Relaxed crystal structures

LuGa(BO3)2 (R-3), relaxed in r2SCAN+rVV10:
{"group": "R-3", "cell": {"a": 4.728, "c": 15.228}, "sites": [["Lu", "3a", 0, 0, 0], ["Ga", "3b", 0, 0, 0.5], ["B", "6c", 0, 0, 0.2406], ["O", "18f", 0.0259, 0.3029, 0.2436]]}

Ba2LuSbO6 (Fm-3m), relaxed in r2SCAN+rVV10:
{"group": "Fm-3m", "cell": {"a": 8.354}, "sites": [["Ba", "8c", 0.25, 0.25, 0.25], ["Lu", "4a", 0, 0, 0], ["Sb", "4b", 0.5, 0.5, 0.5], ["O", "24e", 0.2617, 0, 0]]}

LaLuO3 (Pnma), relaxed in r2SCAN+rVV10:
{"group": "Pnma", "cell": {"a": 6.005, "b": 8.353, "c": 5.811}, "sites": [["La", "4c", 0.0497, 0.25, 0.486], ["Lu", "4a", 0, 0, 0], ["O", "4c", 0.4491, 0.25, 0.6209], ["O", "8d", 0.1953, 0.5638, 0.6933]]}
